Relaxed surfaces of Hf2Ti3Ge4 (Pnma)

Miller indices refer to the conventional cell with roughly a = 6.7 Å, b = 12.9 Å, c = 6.9 Å. A slab's termination, or an adsorbate's site, needn't be the most stable one. Unless it was free, the lattice is the bulk crystal's, which may come from another functional.

A (121) slab (48 Ge, 24 Hf and 36 Ti atoms), relaxed in r2SCAN+rVV10:
108
Lattice="9.6114 0 0 -0.1482 16.1319 0 0 0 26.0981" pbc="T T F"
Ge 7.837 1.448 7.321
Ge 3.583 12.834 7.593
Ti 9.288 3.448 7.777
Ge 7.363 9.228 7.815
Ge 8.694 12.839 7.811
Ge 4.908 9.24 7.912
Hf 6.137 11.776 7.945
Ge 8.434 5.77 8.049
Hf 6.3 3.802 8.082
Ti 7.753 15.139 8.194
Ge 3.944 5.397 8.306
Ti 6.132 6.866 8.366
Ti 0.65 0.841 8.486
Ti 5.595 0.871 8.58
Ti 9.259 10.56 8.819
Ge 1.408 8.58 8.874
Ge 3.112 0.142 9.054
Hf 1.395 13.81 9.108
Hf 3.09 10.776 9.232
Hf 3.252 2.86 9.288
Hf 1.386 5.803 9.364
Ti 4.689 14.183 9.375
Ti 3.804 7.795 9.746
Ti 8.637 7.858 9.736
Ti 8.037 1.631 10.021
Ge 0.667 3.106 9.966
Ti 6.21 9.592 10.231
Ge 5.796 2.773 10.414
Ge 9.223 15.444 10.397
Ge 6.599 15.478 10.459
Hf 7.899 4.726 10.638
Ge 5.303 12.006 10.588
Hf 7.871 12.884 10.565
Ge 6.312 7.127 10.844
Ge 0.904 11.746 10.808
Ti 4.661 5.081 10.851
Ge 8.401 10.087 11.33
Ge 2.974 14.722 11.31
Ti 4.729 0.605 11.394
Hf 1.573 0.978 11.591
Hf 1.396 8.981 11.692
Ge 3.982 9.814 11.69
Ge 0.098 6.434 11.765
Ge 2.695 6.443 11.758
Ti 3.088 12.252 12.039
Ge 3.659 2.894 12.055
Ti 1.464 4.149 12.214
Ge 8.866 2.634 12.304
Ti 0.669 14.001 12.346
Ti 5.432 14.034 12.347
Ti 4.659 7.67 12.817
Ge 6.336 5.58 12.886
Hf 7.924 16.1 12.908
Hf 6.284 10.984 13.046
Hf 7.911 8.01 13.052
Hf 6.27 2.894 13.19
Ge 7.859 13.415 13.212
Ti -0.075 11.324 13.282
Ge 5.477 0.229 13.795
Ti 3.914 4.993 13.752
Ti 8.763 4.961 13.751
Ti 3.119 14.845 13.884
Ge 0.925 16.1 14.043
Ti 1.495 6.742 14.06
Ge 1.889 12.551 14.34
Ge 4.486 12.56 14.333
Ge 0.602 9.181 14.408
Hf 3.187 10.014 14.406
Hf 3.158 1.885 14.508
Ti 0.003 2.258 14.704
Ge 1.61 4.272 14.788
Ge 5.794 8.907 14.768
Ti -0.077 13.913 15.247
Ge 3.679 7.249 15.29
Ge 7.882 11.868 15.254
Hf 6.324 6.111 15.533
Ge 8.892 6.989 15.51
Hf 6.296 14.268 15.46
Ge 7.596 3.516 15.639
Ge 8.547 0.09 15.684
Ge 4.972 3.55 15.701
Ti 7.984 9.402 15.867
Ti 6.306 1.231 16.077
Ge 3.916 15.888 16.133
Ti 5.557 11.137 16.362
Ti 0.779 11.2 16.352
Ti 9.506 4.812 16.723
Hf 3.197 13.192 16.734
Hf 1.479 0.002 16.81
Hf 1.493 8.219 16.866
Ge 1.62 2.721 17.045
Hf 3.188 5.185 16.99
Ge 3.175 10.415 17.224
Ti 4.935 8.434 17.279
Ti 8.748 1.992 17.518
Ti 4.082 2.022 17.612
Ti 8.063 12.128 17.732
Ge 0.64 13.598 17.792
Ti 6.442 3.856 17.904
Ge 5.761 13.224 18.049
Hf 7.895 15.193 18.016
Hf 8.058 7.219 18.153
Ge 9.287 9.755 18.186
Ge 5.501 6.156 18.287
Ge 6.832 9.767 18.283
Ti 4.906 15.547 18.321
Ge 1 6.16 18.505
Ge 6.506 1.414 18.778

A (241) slab (80 Ge, 40 Hf and 60 Ti atoms), relaxed in r2SCAN+rVV10:
180
Lattice="15.267 0 0 5.9576 17.7284 0 0 0 26.0095" pbc="T T F"
Ge 10.479 15.61 7.597
Ge 5.361 10.75 7.803
Ti 14.701 1.63 7.896
Ge 16.841 10.595 7.89
Hf 9.551 13.066 7.889
Ge 4.691 6.864 8.05
Ge 11.644 11.329 8.104
Ge 8.417 5.811 8.161
Hf 16.362 13.287 8.228
Ti 14.224 10.836 8.335
Ti 6.2 13.223 8.33
Hf 15.727 8.133 8.392
Ge 7.761 11.106 8.375
Ge 16.532 16.186 8.383
Ge 6.733 2.376 8.518
Ti 12.127 8.891 8.46
Ti 5.568 0.075 8.579
Ge 10.357 2.461 8.568
Ti 14.778 4.643 8.605
Hf 6.951 8.347 8.593
Ti 3.628 9.084 8.624
Ge 7.999 15.13 8.608
Ge 1.533 2.862 8.709
Ti 12.522 13.727 8.716
Hf 11.036 5.235 8.844
Ge 9.857 7.801 8.821
Ti 12.119 0.502 8.884
Ge 12.796 3.038 8.879
Ti 6.1 4.949 8.917
Ti 4.111 2.585 8.973
Hf 2.528 5.553 9.125
Ge 13.374 6.697 9.067
Ti 18.762 11.918 9.271
Ge 20.414 17.272 9.346
Hf 1.954 0.186 9.393
Hf 8.764 0.513 9.555
Ge 12.94 16.061 9.696
Ti 8.57 3.738 9.945
Hf 18.661 15.121 9.863
Ge 14.494 12.706 10.1
Hf 9.537 10.129 10.234
Ge 13.999 9.06 10.307
Ge 10.666 12.77 10.296
Ti 6.01 10.789 10.433
Ti 8.024 12.974 10.423
Hf 10.158 15.471 10.367
Ge 17.485 7.861 10.498
Ti 15.215 15.191 10.488
Ti 14.632 2.123 10.562
Ge 4.282 0.565 10.66
Hf 16.266 10.487 10.726
Ge 5.324 13.243 10.657
Ge 4.256 4.459 10.834
Ti 8.52 6.606 10.755
Ti 12.614 11.1 10.763
Ge 16.995 13.214 10.819
Ti 6.592 15.615 10.803
Ge 15.897 4.428 10.859
Hf 4.972 7.297 10.928
Ge 16.983 17.115 10.91
Ti 13.188 4.739 11.026
Ti 6.041 2.505 11.115
Ti 15.201 6.892 11.077
Ge 3.751 9.953 11.148
Hf 11.623 7.626 11.175
Hf 11.125 2.223 11.398
Ge 10.518 4.871 11.356
Ge 7.254 8.699 11.354
Ge 6.669 5.017 11.456
Ti 12.624 14.014 11.551
Hf 2.528 2.541 11.705
Ge 0.769 0.333 11.886
Ge 8.329 1.793 11.907
Hf 12.53 17.264 12.098
Ti 2.445 5.781 12.257
Hf 19.249 17.57 12.348
Ge 7.857 11.112 12.383
Ge 8.393 14.735 12.383
Ge 19.8 14.904 12.455
Hf 18.719 12.211 12.63
Ge 11.31 9.899 12.663
Ti 15.153 12.862 12.713
Ti 17.156 15.045 12.675
Ti 9.015 17.265 12.715
Ge 13.427 2.651 12.788
Hf 10.135 12.529 12.916
Ge 14.471 15.291 12.929
Ti 8.531 4.231 13
Ge 13.339 6.525 12.96
Ti 17.71 8.703 13.014
Ti 6.494 13.155 12.995
Ge 10.864 15.333 13.05
Ti 15.673 17.627 13.009
Ge 9.733 6.567 13.08
Hf 14.068 9.329 13.094
Ge 4.819 1.479 13.222
Ti 15.188 4.592 13.295
Ti 7.048 6.813 13.334
Ti 9.05 8.996 13.297
Ge 12.893 11.959 13.346
Hf 5.484 9.646 13.379
Ge 4.403 6.954 13.554
Ge 15.81 7.123 13.627
Ge 16.346 10.746 13.626
Hf 4.954 4.288 13.661
Ti 6.491 16.076 13.752
Hf 11.674 4.594 13.912
Ge 9.917 2.336 14.103
Ge 2.21 3.796 14.123
Hf 15.718 1.589 14.305
Ti 11.579 7.844 14.458
Hf 7.121 1.906 14.612
Ge 17.535 16.841 14.554
Ge 16.95 13.159 14.656
Ge 13.686 16.987 14.654
Hf 12.581 14.232 14.835
Ti 12.205 1.625 14.894
Ge 5.186 11.905 14.862
Ti 9.003 14.966 14.932
Ti 11.016 17.119 14.984
Ge 7.221 4.743 15.1
Hf 19.231 14.561 15.082
Ti 2.345 6.243 15.207
Ge 7.209 8.643 15.191
Ti 11.589 10.758 15.246
Ge 8.307 17.43 15.15
Ge 19.948 17.399 15.175
Ge 13.964 3.564 15.35
Hf 7.938 11.371 15.283
Ti 15.684 15.252 15.254
Ti 3.614 2.007 15.448
Ge 3.612 8.615 15.352
Ti 8.988 6.667 15.521
Ge 6.719 13.997 15.512
Hf 14.045 6.387 15.643
Ti 16.179 8.884 15.586
Ti 18.193 11.069 15.577
Ge 13.537 9.088 15.713
Ge 10.204 12.798 15.703
Hf 14.666 11.729 15.776
Ge 9.71 9.152 15.909
Ti 9.676 0.391 16.064
Hf 5.543 6.736 16.146
Ge 11.263 5.797 16.313
Hf 9.482 3.617 16.455
Hf 16.292 3.944 16.616
Ge 3.79 4.586 16.664
Ti 5.441 9.94 16.738
Ge 10.829 15.16 16.942
Hf 6.409 16.305 16.885
Ti 14.134 1.544 17.036
Ge 5.45 1.091 17.131
Ti 6.127 3.627 17.125
Ti 18.103 16.909 17.093
Ge 14.346 14.056 17.188
Hf 13.167 16.623 17.165
Ge 1.446 1.267 17.301
Ti 11.681 8.131 17.293
Ge 7.889 1.668 17.441
Ti 12.678 4.054 17.43
Ge 16.205 6.727 17.402
Ti 5.308 12.774 17.385
Hf 17.252 13.511 17.417
Ti 9.425 17.214 17.404
Ge 11.513 1.754 17.491
Ti 12.076 12.967 17.549
Ge 7.672 5.672 17.627
Ge 16.442 10.752 17.635
Hf 8.477 13.725 17.618
Ti 18.004 8.635 17.68
Ti 9.979 11.021 17.675
Hf 7.842 8.571 17.781
Ge 15.787 16.047 17.848
Ge 12.56 10.529 17.905
Ge 19.512 14.994 17.96
Ti 3.545 2.499 18.113
Hf 14.652 8.792 18.121
Ge 7.362 11.262 18.119
Ge 18.842 11.108 18.206
Ge 13.725 6.248 18.412

A (201) slab (64 Ge, 32 Hf and 48 Ti atoms), relaxed in r2SCAN+rVV10:
144
Lattice="12.9569 0 0 0 15.267 0 0 0 27.3075" pbc="T T F"
Ge 3.239 10.776 7.534
Ge 3.239 14.623 7.511
Ge 7.039 10.564 7.95
Ge 12.396 10.564 7.95
Ti 9.718 10.116 8.12
Ge 9.718 7.525 8.27
Hf 1.383 12.624 8.268
Hf 5.096 12.624 8.268
Ge 9.718 3.432 8.445
Ge 0.554 6.798 8.49
Ge 5.924 6.798 8.49
Ti 3.239 6.601 8.661
Ti 1.594 9.193 8.685
Ti 4.884 9.193 8.685
Hf 1.207 4.18 8.878
Hf 5.272 4.18 8.878
Ti 8.155 5.501 9.016
Ti 11.28 5.501 9.016
Ti 1.646 0.589 9.176
Ti 4.833 0.589 9.176
Ge 7.074 14.53 9.19
Ge 12.361 14.53 9.19
Ti 8.169 12.236 9.567
Ti 11.266 12.236 9.567
Ti 9.718 14.67 9.581
Hf 7.641 2.032 9.683
Hf 11.795 2.032 9.683
Ge 3.239 2.494 9.67
Ge 3.239 13.837 9.921
Hf 7.676 8.636 9.979
Hf 11.759 8.636 9.979
Ti 3.239 11.162 10.191
Ge 0.482 10.994 10.349
Ge 5.997 10.994 10.349
Ge 3.239 8.457 10.482
Ge 3.239 4.877 10.623
Ge 9.718 6.763 10.714
Ge 9.718 10.34 10.695
Ge 7.03 4.31 10.962
Ge 12.406 4.31 10.962
Ti 9.718 4.09 11.117
Hf 1.214 6.573 11.239
Hf 5.265 6.573 11.239
Ge 9.718 1.438 11.276
Ge 9.718 12.817 11.526
Ti 3.239 0.564 11.643
Ge 0.54 0.786 11.604
Ge 5.939 0.786 11.604
Hf 1.212 13.29 11.644
Hf 5.266 13.29 11.644
Ti 1.633 3.072 11.741
Ti 4.845 3.072 11.741
Ti 8.073 14.693 11.983
Ti 11.363 14.693 11.983
Ti 1.629 9.667 12.186
Ti 4.849 9.667 12.186
Ti 8.123 6.052 12.6
Ti 11.313 6.052 12.6
Ti 9.718 8.576 12.641
Hf 7.695 11.088 12.608
Hf 11.74 11.088 12.608
Ge 7.014 8.327 12.656
Ge 12.422 8.327 12.656
Ge 3.239 11.582 12.739
Ge 3.239 7.674 12.958
Hf 7.71 2.526 13.073
Hf 11.725 2.526 13.073
Ti 3.239 5.056 13.227
Ge 0.532 4.848 13.413
Ge 5.947 4.848 13.413
Ge 3.239 2.378 13.605
Ge 3.239 14.015 13.566
Ge 9.718 0.601 13.702
Ge 9.718 4.231 13.742
Ge 7.01 13.398 13.894
Ge 12.425 13.398 13.894
Ti 9.718 13.19 14.081
Hf 1.232 0.453 14.234
Hf 5.247 0.453 14.234
Ge 9.718 10.572 14.349
Ge 9.718 6.664 14.569
Hf 1.217 7.158 14.699
Hf 5.262 7.158 14.699
Ti 3.239 9.67 14.666
Ge 0.535 9.918 14.651
Ge 5.943 9.918 14.651
Ti 1.644 12.194 14.707
Ti 4.834 12.194 14.707
Ti 8.108 8.578 15.122
Ti 11.328 8.578 15.122
Ti 1.594 3.553 15.325
Ti 4.884 3.553 15.325
Ti 8.112 15.173 15.567
Ti 11.324 15.173 15.567
Ge 7.018 2.193 15.703
Ge 12.417 2.193 15.703
Ti 9.718 2.415 15.665
Hf 7.691 4.956 15.663
Hf 11.744 4.956 15.663
Ge 3.239 5.429 15.781
Ge 3.239 1.541 16.032
Hf 7.692 11.673 16.069
Hf 11.743 11.673 16.069
Ti 3.239 14.156 16.191
Ge 0.551 13.936 16.345
Ge 5.927 13.936 16.345
Ge 3.239 7.906 16.612
Ge 3.239 11.483 16.594
Ge 9.718 13.369 16.685
Ge 9.718 9.789 16.825
Ge 6.96 7.252 16.959
Ge 12.475 7.252 16.959
Ti 9.718 7.083 17.116
Hf 1.198 9.61 17.328
Hf 5.281 9.61 17.328
Ge 9.718 4.409 17.387
Ge 9.718 0.485 17.638
Hf 1.162 0.947 17.624
Hf 5.316 0.947 17.624
Ti 3.239 3.575 17.727
Ti 1.691 6.01 17.74
Ti 4.788 6.01 17.74
Ti 8.124 2.39 18.131
Ti 11.311 2.39 18.131
Ge 0.596 3.716 18.117
Ge 5.883 3.716 18.117
Ti 1.677 12.745 18.291
Ti 4.802 12.745 18.291
Hf 7.685 14.066 18.43
Hf 11.75 14.066 18.43
Ti 8.073 9.053 18.623
Ti 11.363 9.053 18.623
Ti 9.718 11.644 18.646
Ge 7.033 11.448 18.818
Ge 12.402 11.448 18.818
Ge 3.239 14.814 18.863
Hf 7.861 5.621 19.039
Hf 11.574 5.621 19.039
Ge 3.239 10.721 19.037
Ti 3.239 8.13 19.187
Ge 0.561 7.682 19.357
Ge 5.918 7.682 19.357
Ge 9.718 3.623 19.796
Ge 9.718 7.47 19.773

A (301) slab (80 Ge, 40 Hf and 60 Ti atoms), relaxed in r2SCAN+rVV10:
180
Lattice="12.9569 0 0 0 21.6238 0 0 0 24.6066" pbc="T T F"
Ge 9.718 3.752 7.458
Ge 3.239 11.056 7.544
Ge 9.718 13.339 7.749
Ge 7.156 21.241 7.705
Ge 12.28 21.241 7.705
Ge 9.718 7.796 7.83
Ti 7.982 18.867 7.819
Ti 11.454 18.867 7.819
Ti 1.605 0.76 7.889
Ti 4.873 0.76 7.889
Ge 0.542 7.042 7.95
Ge 5.936 7.042 7.95
Ge 6.981 10.761 7.938
Ge 12.454 10.761 7.938
Ge 3.239 14.837 7.95
Hf 7.724 15.227 7.896
Hf 11.712 15.227 7.896
Hf 1.174 4.404 7.967
Hf 5.305 4.404 7.967
Ti 9.718 10.411 8.026
Ge 0.501 17.374 8.041
Ge 5.978 17.374 8.041
Ti 3.239 17.716 8.026
Ge 3.239 20.374 7.962
Ti 9.718 21.217 8.037
Ti 3.239 6.848 8.082
Ti 8.156 5.692 8.315
Ti 11.279 5.692 8.315
Ge 9.718 16.9 8.32
Ge 3.239 2.618 8.41
Hf 7.674 2.212 8.52
Hf 11.761 2.212 8.52
Ti 1.609 9.348 8.484
Ti 4.869 9.348 8.484
Hf 1.374 12.798 8.558
Hf 5.104 12.798 8.558
Ti 8.195 12.272 9.621
Ti 11.241 12.272 9.621
Ge 3.239 4.844 9.747
Hf 7.682 8.635 9.687
Hf 11.753 8.635 9.687
Ge 9.718 19.087 9.682
Hf 1.183 19.543 9.66
Hf 5.296 19.543 9.66
Ti 1.626 15.901 9.797
Ti 4.853 15.901 9.797
Ge 9.718 1.351 10.017
Ti 3.239 0.436 10.125
Ge 7.033 4.26 10.087
Ge 12.402 4.26 10.087
Ti 9.718 14.768 10.123
Ge 0.504 0.667 10.221
Ge 5.974 0.667 10.221
Ti 9.718 4.014 10.227
Ge 9.718 6.695 10.179
Ge 3.239 8.388 10.171
Ti 3.239 11.143 10.241
Ge 6.925 14.393 10.22
Ge 12.511 14.393 10.22
Ge 3.239 13.823 10.31
Ge 0.47 10.915 10.37
Ge 6.008 10.915 10.37
Ti 8.083 20.857 10.383
Ti 11.352 20.857 10.383
Hf 7.687 17.225 10.461
Hf 11.748 17.225 10.461
Ti 1.634 2.91 10.595
Ti 4.844 2.91 10.595
Hf 1.22 6.431 10.629
Hf 5.259 6.431 10.629
Ge 9.718 10.235 10.606
Ge 3.239 17.705 10.576
Ge 9.718 12.589 11.749
Ge 3.239 19.964 11.727
Hf 7.73 2.18 11.9
Hf 11.705 2.18 11.9
Ti 8.123 5.73 11.98
Ti 11.313 5.73 11.98
Ti 1.626 9.357 12.001
Ti 4.852 9.357 12.001
Hf 1.259 13.005 11.994
Hf 5.219 13.005 11.994
Ge 9.718 16.456 12.108
Ge 7.003 19.317 12.075
Ge 12.432 19.317 12.075
Ge 9.718 0.163 12.277
Ge 3.239 1.94 12.33
Ti 3.239 4.638 12.348
Ge 7.018 7.964 12.294
Ge 12.417 7.964 12.294
Ti 9.718 8.205 12.328
Ti 3.239 15.522 12.279
Ge 0.54 15.763 12.313
Ge 5.939 15.763 12.313
Ti 9.718 19.089 12.259
Ge 0.525 4.41 12.532
Ge 5.954 4.41 12.532
Ge 3.239 7.271 12.499
Hf 7.737 10.722 12.613
Hf 11.698 10.722 12.613
Ti 8.105 14.37 12.606
Ti 11.331 14.37 12.606
Ti 1.644 17.997 12.626
Ti 4.834 17.997 12.626
Hf 1.252 21.547 12.707
Hf 5.227 21.547 12.707
Ge 9.718 3.763 12.88
Ge 3.239 11.138 12.858
Ge 9.718 6.022 14.03
Ge 3.239 13.492 14.001
Hf 7.698 17.295 13.978
Hf 11.737 17.295 13.978
Ti 8.113 20.817 14.012
Ti 11.323 20.817 14.012
Hf 1.209 6.502 14.145
Hf 5.27 6.502 14.145
Ti 1.604 2.87 14.224
Ti 4.874 2.87 14.224
Ge 6.949 12.812 14.237
Ge 12.487 12.812 14.237
Ge 9.718 9.904 14.296
Ge 6.983 1.436 14.386
Ge 12.453 1.436 14.386
Ge 0.446 9.334 14.387
Ge 6.032 9.334 14.387
Ti 9.718 12.584 14.366
Ge 9.718 15.339 14.435
Ge 3.239 17.032 14.428
Ti 3.239 19.713 14.38
Ti 9.718 1.667 14.482
Ti 3.239 8.959 14.484
Ge 0.555 19.467 14.52
Ge 5.924 19.467 14.52
Ge 3.239 0.752 14.589
Ti 8.104 7.826 14.81
Ti 11.331 7.826 14.81
Hf 7.661 4.184 14.946
Hf 11.774 4.184 14.946
Ge 3.239 4.64 14.924
Hf 1.204 15.092 14.92
Hf 5.275 15.092 14.92
Ge 9.718 18.883 14.859
Ti 1.716 11.455 14.986
Ti 4.762 11.455 14.986
Hf 7.853 10.929 16.049
Hf 11.583 10.929 16.049
Ti 8.088 14.378 16.123
Ti 11.348 14.378 16.123
Hf 1.196 21.515 16.086
Hf 5.283 21.515 16.086
Ge 9.718 21.109 16.197
Ge 3.239 6.827 16.287
Ti 1.678 18.035 16.292
Ti 4.801 18.035 16.292
Ti 9.718 16.879 16.525
Ti 3.239 2.51 16.57
Ge 9.718 3.353 16.644
Ti 9.718 6.011 16.58
Ge 6.979 6.353 16.566
Ge 12.456 6.353 16.566
Ti 3.239 13.316 16.58
Hf 7.652 19.323 16.639
Hf 11.783 19.323 16.639
Ti 8.084 1.343 16.718
Ti 11.352 1.343 16.718
Hf 1.245 8.5 16.711
Hf 5.233 8.5 16.711
Ge 9.718 8.89 16.657
Ge 0.503 12.966 16.669
Ge 5.976 12.966 16.669
Ge 7.021 16.685 16.657
Ge 12.415 16.685 16.657
Ti 1.503 4.859 16.788
Ti 4.975 4.859 16.788
Ge 3.239 15.931 16.777
Ge 0.677 2.485 16.902
Ge 5.801 2.485 16.902
Ge 3.239 10.388 16.857
Ge 9.718 12.671 17.063
Ge 3.239 19.975 17.149

A (131) slab (64 Ge, 32 Hf and 48 Ti atoms), relaxed in r2SCAN+rVV10:
144
Lattice="9.6114 0 0 4.5834 19.3826 0 0 0 28.9587" pbc="T T F"
Ge 7.838 2.981 7.28
Ti 8.12 0.482 7.728
Ti 9.312 4.838 8.105
Ti 0.656 2.055 8.378
Ti 5.615 2.092 8.407
Hf 6.321 5.101 8.469
Ge 3.152 1.278 8.625
Hf 5.992 18.433 8.639
Ge 8.447 7.048 8.834
Ti 9.402 18.537 8.783
Ge 3.961 6.622 9.011
Ge 7.381 10.498 9.287
Ge 10.017 16.17 9.314
Ti 6.143 8.077 9.352
Ge 4.931 10.503 9.366
Ge 5.431 15.888 9.415
Hf 3.259 3.926 9.462
Hf 12.565 17.13 9.615
Ge 3.444 14.199 9.656
Ge 6.756 0.26 9.916
Hf 6.146 13.042 9.911
Ti 8.018 2.607 9.96
Ge 8.753 13.918 9.967
Ge 9.286 0.298 10.064
Hf 11.013 6.815 10.129
Ge 10.287 4.036 10.178
Ge 11.061 9.648 10.206
Ti 9.304 11.555 10.549
Ge 5.791 3.647 10.555
Ti 7.713 16.131 10.657
Ge 7.722 18.724 10.716
Ti 3.825 8.704 10.894
Ti 8.652 8.755 10.895
Hf 3.142 11.8 10.951
Ti 4.755 1.308 11.077
Hf 7.908 5.509 11.165
Hf 1.607 1.647 11.38
Ti 4.659 5.815 11.448
Hf 11.013 14.719 11.511
Ti 5.383 17.832 11.543
Ti 10.153 17.871 11.498
Ti 6.236 10.358 11.715
Ge 6.323 7.82 11.835
Ti 4.653 14.989 11.86
Ge 3.67 3.424 12.185
Ge 12.577 17.07 12.252
Ge 8.872 3.144 12.394
Hf 8.048 0.394 12.547
Ge 5.32 12.639 12.547
Ti 1.479 4.639 12.564
Ge 2.698 6.974 12.6
Ge 9.712 6.961 12.608
Ge 10.532 12.315 12.742
Hf 7.898 13.468 12.705
Ge 8.413 10.605 12.916
Hf 11.013 9.46 13.051
Ge 6.624 16.002 13.092
Ge 9.179 16.011 13.057
Ge 3.987 10.29 13.17
Ti 7.826 18.327 13.224
Hf 6.278 3.193 13.318
Ge 5.453 0.456 13.374
Ge 6.34 5.9 13.543
Ge 1.064 0.176 13.618
Ti 4.659 7.966 13.874
Ge 12.603 15.132 13.886
Ti 3.096 12.585 14.028
Hf 7.914 8.242 14.196
Ti 8.758 5.127 14.261
Ti 3.92 5.159 14.256
Ti 4.682 17.138 14.286
Hf 3.201 1.948 14.399
Hf 10.993 17.435 14.56
Ti 9.513 2.244 14.673
Ti 10.275 14.224 14.702
Ti 5.437 14.256 14.697
Hf 6.281 11.141 14.763
Ti 11.099 6.798 14.931
Ge 1.592 4.251 15.073
Ti 9.536 11.416 15.084
Ge 13.131 19.206 15.341
Ge 7.855 13.483 15.415
Hf 7.916 16.189 15.641
Ge 8.742 18.927 15.585
Ti 6.369 1.055 15.734
Ge 10.208 9.092 15.789
Ge 5.016 3.372 15.901
Ge 7.57 3.38 15.866
Hf 3.182 9.923 15.908
Ge 5.782 8.778 16.043
Ge 3.663 7.068 16.217
Hf 6.297 5.914 16.254
Ge 8.874 6.744 16.412
Ge 4.482 12.421 16.35
Ge 11.497 12.408 16.359
Ti 12.716 14.744 16.395
Hf 6.147 18.988 16.412
Ge 5.323 16.239 16.565
Ge 1.617 2.312 16.707
Ge 10.525 15.958 16.773
Ti 9.542 4.393 17.098
Ge 7.872 11.562 17.124
Ti 7.959 9.025 17.244
Ti 8.811 1.551 17.416
Hf 3.182 4.664 17.448
Ti 4.042 1.511 17.46
Ti 9.536 13.568 17.51
Hf 12.588 17.736 17.579
Hf 6.287 13.874 17.793
Ti 9.44 18.074 17.881
Hf 11.053 7.583 18.007
Ti 5.543 10.628 18.063
Ti 10.37 10.679 18.065
Ge 6.472 0.659 18.242
Ti 6.482 3.251 18.302
Ti 4.891 7.828 18.409
Ge 8.404 15.736 18.404
Ge 3.134 9.734 18.752
Hf 3.182 12.568 18.829
Ge 3.907 15.347 18.781
Ge 4.909 19.084 18.895
Ge 5.442 5.465 18.992
Hf 8.049 6.341 19.047
Ti 6.177 16.775 18.999
Ge 7.439 19.123 19.043
Hf 1.63 2.252 19.344
Ge 10.751 5.184 19.303
Ge 8.764 3.494 19.543
Hf 10.936 15.456 19.497
Ge 4.178 3.212 19.645
Ge 9.263 8.88 19.592
Ti 8.052 11.306 19.606
Ge 6.814 8.884 19.671
Ge 10.234 12.76 19.948
Ge 5.748 12.335 20.124
Ti 4.793 0.846 20.176
Hf 8.203 0.95 20.319
Ge 11.043 18.105 20.334
Hf 7.874 14.281 20.489
Ti 8.58 17.29 20.552
Ti 13.539 17.328 20.581
Ti 4.883 14.544 20.853
Ti 6.075 18.901 21.231
Ge 6.357 16.401 21.679
